Relaxed structures: P42/mnm MoO2(100) on Fm-3m HfO2(110)

4 cells of MoO2(100) on 3 of HfO2(110), with [010] along [001]; the film is strained by +2.6% and −1.2% in the plane and −1.3% along its normal. The learned potential PET-MAD placed the film on the substrate, for up to three pairs of terminations. DFT then relaxed up to 6 Å on each side of the interface, with the rest of the substrate held and the rest of the film rigid, and the same atoms of each slab alone.

The interface (33 Hf, 20 Mo and 106 O atoms), relaxed in r2SCAN+rVV10:
159
Lattice="0 5.0379 0 -10.6871 0 0 0 0 44.8" pbc="T T F"
O -8.905 1.212 6.607
O -5.343 1.212 6.607
O -1.781 1.212 6.607
O -8.905 3.824 6.604
O -5.343 3.824 6.604
O -1.781 3.824 6.604
Hf -7.124 5.034 6.862
Hf -3.561 5.034 6.862
Hf 0.001 5.034 6.862
Hf -8.904 2.517 8.259
Hf -5.342 2.517 8.259
Hf -1.779 2.517 8.259
O -10.686 1.262 8.431
O -7.124 1.262 8.431
O -3.561 1.262 8.431
O -10.685 3.763 8.43
O -7.123 3.763 8.43
O -3.56 3.763 8.43
O -8.905 1.262 10.212
O -5.343 1.262 10.212
O -1.78 1.262 10.212
O -8.905 3.783 10.211
O -5.343 3.783 10.211
O -1.781 3.783 10.211
Hf -7.126 0 10.283
Hf -3.563 0 10.283
Hf -0.001 0 10.283
O -7.125 1.26 11.997
O -3.562 1.26 11.997
O 0 1.26 11.997
Hf -8.906 2.519 11.997
Hf -5.343 2.519 11.997
Hf -1.781 2.519 11.997
O -7.125 3.779 11.997
O -3.562 3.779 11.997
O 0 3.779 11.997
Hf -7.125 0 13.778
Hf -3.562 0 13.778
Hf 0 0 13.778
O -8.906 1.26 13.778
O -5.343 1.26 13.778
O -1.781 1.26 13.778
O -8.906 3.779 13.778
O -5.343 3.779 13.778
O -1.781 3.779 13.778
O -7.125 1.26 15.559
O -3.562 1.26 15.559
O 0 1.26 15.559
Hf -8.906 2.519 15.559
Hf -5.343 2.519 15.559
Hf -1.781 2.519 15.559
O -7.125 3.779 15.559
O -3.562 3.779 15.559
O 0 3.779 15.559
Hf -7.125 0 17.34
Hf -3.562 0 17.34
Hf 0 0 17.34
O -8.906 1.26 17.34
O -5.343 1.26 17.34
O -1.781 1.26 17.34
O -8.906 3.779 17.34
O -5.343 3.779 17.34
O -1.781 3.779 17.34
O -7.125 1.26 19.122
O -3.562 1.26 19.122
O 0 1.26 19.122
Hf -8.906 2.519 19.122
Hf -5.343 2.519 19.122
Hf -1.781 2.519 19.122
O -7.125 3.779 19.122
O -3.562 3.779 19.122
O 0 3.779 19.122
O -8.889 0.947 20.577
Hf -7.17 0.041 20.835
O -1.797 1.097 20.854
O -5.362 1.18 20.893
O -1.808 3.672 20.89
Hf -3.555 4.989 20.926
Hf -10.64 0.01 20.953
O -5.422 3.696 21.005
O -8.733 3.58 21.185
O -10.553 1.699 22.137
O -3.53 1.362 22.52
Hf -1.714 2.407 22.544
O -7.239 1.374 22.602
Hf -5.343 2.376 22.639
O -3.542 3.789 22.829
O -0.121 3.991 22.927
Hf -9.023 2.664 23.084
O -7.03 3.671 23.615
O -1.583 0.917 23.937
O -9.122 0.825 24.005
O -5.28 0.842 24.017
Hf -3.41 0.073 24.417
Hf -7.183 0.413 24.569
Hf -0.11 4.903 24.86
O -9.447 3.328 25.152
O -1.799 3.753 25.395
O -4.511 3.866 25.628
O -3.199 1.378 25.978
O -6.055 1.807 26.053
O -0.408 1.355 26.208
O -8.296 0.922 26.314
Mo -9.575 2.393 27.007
Mo -1.917 2.494 27.013
Mo -4.359 2.617 26.963
Mo -7.248 2.268 27.419
O -0.379 3.581 27.865
O -5.791 3.523 28.125
O -8.472 3.643 28.079
O -3.113 3.652 28.082
O -4.529 1.092 28.371
O -9.809 1.146 28.493
O -1.846 1.065 28.459
O -7.196 0.945 28.687
Mo -0.399 4.971 29.418
Mo -5.663 4.958 29.512
Mo -3.263 5.028 29.48
Mo -8.677 4.963 29.575
O -7.174 3.906 30.527
O -1.822 3.921 30.481
O -9.902 3.798 30.554
O -4.469 3.852 30.603
O -8.538 1.322 30.912
O -5.811 1.349 30.874
O -0.49 1.343 30.857
O -3.182 1.383 30.861
Mo -9.852 2.45 31.908
Mo -7.18 2.45 31.908
Mo -4.508 2.45 31.908
Mo -1.836 2.45 31.908
O -8.515 3.528 33.014
O -5.843 3.528 33.014
O -3.171 3.528 33.014
O -0.5 3.528 33.014
O -9.853 1.015 33.275
O -7.181 1.015 33.275
O -4.51 1.015 33.275
O -1.838 1.015 33.275
Mo -8.518 4.955 34.289
Mo -5.846 4.955 34.289
Mo -3.174 4.955 34.289
Mo -0.502 4.955 34.289
O -9.852 3.914 35.489
O -7.181 3.914 35.489
O -4.509 3.914 35.489
O -1.837 3.914 35.489
O -8.518 1.315 35.784
O -5.846 1.315 35.784
O -3.175 1.315 35.784
O -0.503 1.315 35.784
Mo -9.857 2.477 36.665
Mo -7.185 2.477 36.665
Mo -4.513 2.477 36.665
Mo -1.842 2.477 36.665
O -8.522 2.598 38.024
O -5.851 2.598 38.024
O -3.179 2.598 38.024
O -0.507 2.598 38.024

The strained slab of P42/mnm MoO2(100) alone (20 Mo and 40 O atoms), relaxed in r2SCAN+rVV10:
60
Lattice="0 5.0379 0 -10.6871 0 0 0 0 25.6" pbc="T T F"
O -8.465 2.213 6.729
O -5.852 2.207 6.734
O -3.122 2.214 6.728
O -0.508 2.207 6.734
Mo -9.83 2.445 8.053
Mo -7.159 2.405 8.13
Mo -4.486 2.445 8.053
Mo -1.816 2.405 8.13
O -8.503 3.659 8.867
O -5.814 3.659 8.862
O -3.16 3.659 8.867
O -0.471 3.659 8.862
O -9.83 1.054 9.247
O -4.487 1.054 9.246
O -7.16 0.962 9.326
O -1.816 0.962 9.326
Mo -8.616 4.976 10.436
Mo -5.702 4.977 10.435
Mo -3.273 4.976 10.436
Mo -0.359 4.977 10.435
O -7.158 3.906 11.399
O -1.815 3.907 11.399
O -9.831 3.821 11.48
O -4.488 3.821 11.48
O -8.51 1.345 11.744
O -5.809 1.344 11.744
O -3.167 1.345 11.744
O -0.465 1.344 11.744
Mo -9.831 2.433 12.823
Mo -7.16 2.433 12.823
Mo -4.488 2.433 12.823
Mo -1.816 2.433 12.823
O -8.495 3.511 13.929
O -5.823 3.511 13.929
O -3.151 3.511 13.929
O -0.479 3.511 13.929
O -9.833 0.998 14.189
O -7.161 0.998 14.189
O -4.489 0.998 14.189
O -1.818 0.998 14.189
Mo -8.498 4.938 15.203
Mo -5.826 4.938 15.203
Mo -3.154 4.938 15.203
Mo -0.482 4.938 15.203
O -9.832 3.897 16.404
O -7.161 3.897 16.404
O -4.489 3.897 16.404
O -1.817 3.897 16.404
O -8.498 1.298 16.699
O -5.826 1.298 16.699
O -3.155 1.298 16.699
O -0.483 1.298 16.699
Mo -9.837 2.459 17.579
Mo -7.165 2.459 17.579
Mo -4.493 2.459 17.579
Mo -1.821 2.459 17.579
O -8.502 2.581 18.938
O -5.831 2.581 18.938
O -3.159 2.581 18.938
O -0.487 2.581 18.938
